Relaxed structures: I-42m Cu2HgSiTe4(001) on Pm-3m BaSnO3(100)

1 cell of Cu2HgSiTe4(001) on 2 of BaSnO3(100), with [100] along [011]; the film is strained by −4.7% and −4.7% in the plane and +6.2% along its normal. The learned potential PET-MAD placed the film on the substrate, for up to three pairs of terminations. DFT then relaxed up to 6 Å on each side of the interface, with the rest of the substrate held and the rest of the film rigid, and the same atoms of each slab alone.

The interface (10 Ba, 8 Cu, 4 Hg, 30 O, 4 Si, 10 Sn and 16 Te atoms), relaxed in r2SCAN+rVV10:
82
Lattice="4.1233 4.1233 0 -4.1233 4.1233 0 0 0 57.6" pbc="T T F"
O 2.059 2.06 6.838
O 2.059 6.183 6.838
Ba -4.122 4.122 6.962
Ba 0.001 4.122 6.962
O 0 2.06 8.898
O -2.061 4.122 8.898
O 2.062 4.122 8.898
Sn -2.063 6.183 8.877
O 0 6.183 8.898
Sn 2.061 6.183 8.877
O -2.063 2.062 10.947
O 2.061 2.062 10.947
Ba -0.003 4.12 10.976
Ba 4.121 4.12 10.976
Sn -2.062 2.062 13.011
O 0 2.062 13.011
Sn 2.062 2.062 13.011
O -2.062 4.123 13.011
O 2.062 4.123 13.011
O 0 6.185 13.011
Ba 0 0 15.072
O -2.062 2.062 15.072
O 2.062 2.062 15.072
Ba 0 4.123 15.072
Sn -2.062 2.062 17.134
O 0 2.062 17.134
Sn 2.062 2.062 17.134
O -2.062 4.123 17.134
O 2.062 4.123 17.134
O 0 6.185 17.134
Ba 0 0 19.196
O -2.062 2.062 19.196
O 2.062 2.062 19.196
Ba 0 4.123 19.196
Sn -2.057 2.057 21.25
O 0.002 2.063 21.235
O 2.068 4.123 21.221
Sn 2.062 2.065 21.256
O -2.062 4.122 21.298
O 0.003 6.181 21.266
O 2.034 2.14 23.314
Ba 0.018 4.12 23.342
Ba 4.119 4.124 23.344
O 2.099 6.103 23.311
O -2.045 4.126 25.248
O 0.01 6.174 25.248
Sn -2.053 2.115 25.328
Sn -2.047 6.133 25.349
O 0.005 2.048 25.366
O 2.063 4.081 25.518
Cu 1.913 4.653 27.371
Te 1.947 2.361 28.502
Te -2.492 2.683 28.535
Hg -0.304 2.209 30.149
Si -0.26 6.384 30.153
Te 3.869 4.162 31.833
Te -0.239 4.479 31.813
Cu -2.308 4.363 33.266
Cu 1.814 4.357 33.267
Te -2.136 2.296 34.72
Te 1.661 2.301 34.728
Si -0.241 2.293 36.399
Hg -0.233 6.413 36.398
Te -0.243 0.391 38.072
Te -0.25 4.192 38.074
Cu -2.309 4.357 39.532
Cu 1.816 4.363 39.531
Te 1.987 2.296 40.985
Te 1.661 6.424 40.992
Hg -0.233 2.29 42.663
Si -0.241 6.417 42.664
Te 3.874 4.192 44.339
Te -0.243 4.514 44.336
Cu -2.308 4.363 45.795
Cu 1.814 4.357 45.797
Te -2.18 2.312 47.25
Te 1.699 2.284 47.255
Si -0.242 2.291 48.871
Hg -0.238 6.415 49.053
Te 0.077 4.095 50.607
Te 3.575 4.608 50.609
Cu -2.297 4.36 50.683

The strained slab of I-42m Cu2HgSiTe4(001) alone (8 Cu, 4 Hg, 4 Si and 16 Te atoms), relaxed in r2SCAN+rVV10:
32
Lattice="4.1233 4.1233 0 -4.1233 4.1233 0 0 0 35.84" pbc="T T F"
Te -2.518 2.588 6.839
Cu 1.828 4.34 6.785
Te -2.045 6.096 6.842
Hg -0.221 2.284 8.441
Si -0.219 6.407 8.576
Te 3.884 4.216 10.207
Te -0.207 4.474 10.207
Cu -2.284 4.347 11.657
Cu 1.837 4.341 11.659
Te -2.113 2.28 13.112
Te 1.684 2.285 13.119
Si -0.218 2.277 14.79
Hg -0.21 6.397 14.79
Te -0.22 0.375 16.463
Te -0.227 4.176 16.466
Cu -2.286 4.341 17.923
Cu 1.839 4.347 17.922
Te 2.01 2.28 19.376
Te 1.684 6.408 19.384
Hg -0.21 2.274 21.055
Si -0.218 6.401 21.055
Te 3.897 4.176 22.73
Te -0.22 4.498 22.728
Cu -2.284 4.347 24.186
Cu 1.837 4.341 24.188
Te -2.157 2.296 25.641
Te 1.722 2.268 25.646
Si -0.219 2.275 27.262
Hg -0.215 6.399 27.444
Te 0.1 4.079 28.998
Te 3.598 4.592 29.001
Cu -2.274 4.344 29.074

The interface (10 Ba, 8 Cu, 4 Hg, 30 O, 4 Si, 10 Sn and 16 Te atoms), relaxed in r2SCAN+rVV10:
82
Lattice="4.1233 4.1233 0 -4.1233 4.1233 0 0 0 57.6" pbc="T T F"
O -0.001 2.059 6.867
Sn 2.06 2.06 6.886
O -2.059 4.122 6.867
O 2.064 4.122 6.867
O -0.001 6.182 6.867
Sn 2.06 6.184 6.886
Ba -0.002 4.12 8.859
O -2.062 6.184 8.912
O 2.062 6.184 8.912
Ba -0.002 8.243 8.859
O 0.001 2.061 10.968
O -2.059 4.122 10.969
O 2.064 4.122 10.969
Sn -2.061 6.183 10.974
O 0.001 6.184 10.968
Sn 2.062 6.183 10.974
Ba 0 0 13.029
O -2.062 2.062 13.029
O 2.062 2.062 13.029
Ba 0 4.123 13.029
Sn -2.062 2.062 15.09
O 0 2.062 15.09
Sn 2.062 2.062 15.09
O -2.062 4.123 15.09
O 2.062 4.123 15.09
O 0 6.185 15.09
Ba 0 0 17.152
O -2.062 2.062 17.152
O 2.062 2.062 17.152
Ba 0 4.123 17.152
Sn -2.062 2.062 19.213
O 0 2.062 19.213
Sn 2.062 2.062 19.213
O -2.062 4.123 19.213
O 2.062 4.123 19.213
O 0 6.185 19.213
Ba 0 0.001 21.254
O -2.063 2.064 21.287
Ba 0 4.124 21.254
O -2.06 6.185 21.262
O 0.017 2.071 23.336
Sn 2.062 2.064 23.325
O -2.078 4.141 23.332
O 2.079 4.11 23.329
O -0.016 6.18 23.341
Sn -2.061 2.064 23.354
Ba 0 0.006 25.3
Ba 0 4.126 25.302
O -2.057 2.062 25.355
O 2.058 2.065 25.423
Cu 2.063 2.081 27.344
Te -1.847 3.985 28.514
Te 1.858 4.303 28.509
Hg 0.003 0.019 30.121
Si 0.008 4.143 30.21
Te 0.009 2.218 31.843
Te 0.001 6.067 31.844
Cu -2.057 2.086 33.287
Cu 2.065 2.08 33.289
Te -2.212 4.148 34.749
Te 2.238 4.142 34.742
Si 0.01 0.017 36.42
Hg 0.018 4.137 36.42
Te 0.001 1.915 38.096
Te 0.008 6.361 38.093
Cu -2.058 2.08 39.554
Cu 2.067 2.086 39.552
Te -1.885 4.142 41.007
Te 1.912 4.148 41.014
Hg -4.106 4.137 42.685
Si 0.01 4.14 42.685
Te 0.008 2.237 44.358
Te 0.001 6.038 44.361
Cu -2.057 2.086 45.817
Cu 2.065 2.08 45.818
Te -2.173 4.131 47.277
Te 2.194 4.159 47.271
Si 0.009 0.014 48.893
Hg 0.013 4.138 49.074
Te 0.328 1.819 50.628
Te -0.298 6.455 50.631
Cu -2.046 2.083 50.704
